Relaxed structures: YGaSe3

One point defect at a time was put into YGaSe3: Y vacancy; Se vacancy (next to 3 Ga). The perfect cell has 35 atoms. Its lattice was held, and the atoms relaxed.

YGaSe3 (P3m1), relaxed in PBE+D3(BJ) (GPAW):
{"group": "P3m1", "cell": {"a": 4.003, "c": 9.41}, "sites": [["Ga", "1c", "2/3", "1/3", 0.6083], ["Se", "1a", 0, 0, 0.7167], ["Se", "1b", "1/3", "2/3", 0.0145], ["Se", "1c", "2/3", "1/3", 0.3554], ["Y", "1a", 0, 0, 0.1726]]}

A neutral Y vacancy in YGaSe3 (P3m1), 35-atom cell, spin-polarized, relaxed in PBE+D3(BJ) (GPAW):
{"group": "P3", "cell": {"a": 10.591, "c": 9.41}, "sites": [["Ga", "1c", "2/3", "1/3", 0.6124], ["Ga", "3d", 0.0956, 0.4766, 0.6102], ["Ga", "3d", 0.237, 0.19, 0.597], ["Se", "1a", 0, 0, 0.7117], ["Se", "1b", "1/3", "2/3", 0.018], ["Se", "1c", "2/3", "1/3", 0.3575], ["Se", "3d", 0.0406, 0.2123, 0.0214], ["Se", "3d", 0.093, 0.4785, 0.3556], ["Se", "3d", 0.1418, 0.7154, 0.7155], ["Se", "3d", 0.2132, 0.174, 0.3469], ["Se", "3d", 0.4257, 0.1424, 0.7155], ["Se", "3d", 0.4832, 0.39, 0.0181], ["Y", "3d", 0.1417, 0.7193, 0.1751], ["Y", "3d", 0.4211, 0.1455, 0.1782]]}

A neutral Se vacancy (next to 3 Ga) in YGaSe3 (P3m1), 35-atom cell, relaxed in PBE+D3(BJ) (GPAW):
34
Lattice="0 0 -9.4102 8.0061 6.9335 0 2.0015 -10.4003 0" pbc="T T T"
Se 1.966 -8.106 -9.264
Se 7.93 -4.663 -9.33
Se 3.94 -4.642 -9.265
Se 1.953 -1.134 -9.279
Se 5.964 -1.17 -9.249
Se 3.952 2.303 -9.22
Se 7.956 2.289 -9.246
Y 3.942 -6.942 -7.757
Y 1.944 -3.455 -7.781
Y 5.961 -3.497 -7.78
Y 9.886 -3.514 -7.838
Y 3.955 -0.022 -7.765
Y 5.964 3.456 -7.757
Y 7.972 -0.02 -7.748
Se 3.966 -2.326 -6.064
Se 7.95 -2.346 -6.051
Se 7.95 4.626 -6.053
Se 1.967 -5.76 -6.047
Se 5.951 -5.803 -6.025
Se 1.878 1.093 -6.01
Se 5.952 1.142 -6.039
Ga 2.612 1.524 -3.848
Ga 1.921 -5.673 -3.657
Ga 8.264 -2.855 -3.681
Ga 3.954 -2.328 -3.679
Ga 6.201 1.108 -3.66
Ga 7.707 5.028 -3.666
Ga 6.019 -5.732 -3.628
Se 1.86 -3.301 -2.707
Se 8.122 -0.153 -2.7
Se 5.987 3.446 -2.65
Se 4.01 -6.85 -2.622
Se 5.973 -3.462 -2.64
Se 4.121 0.024 -2.642
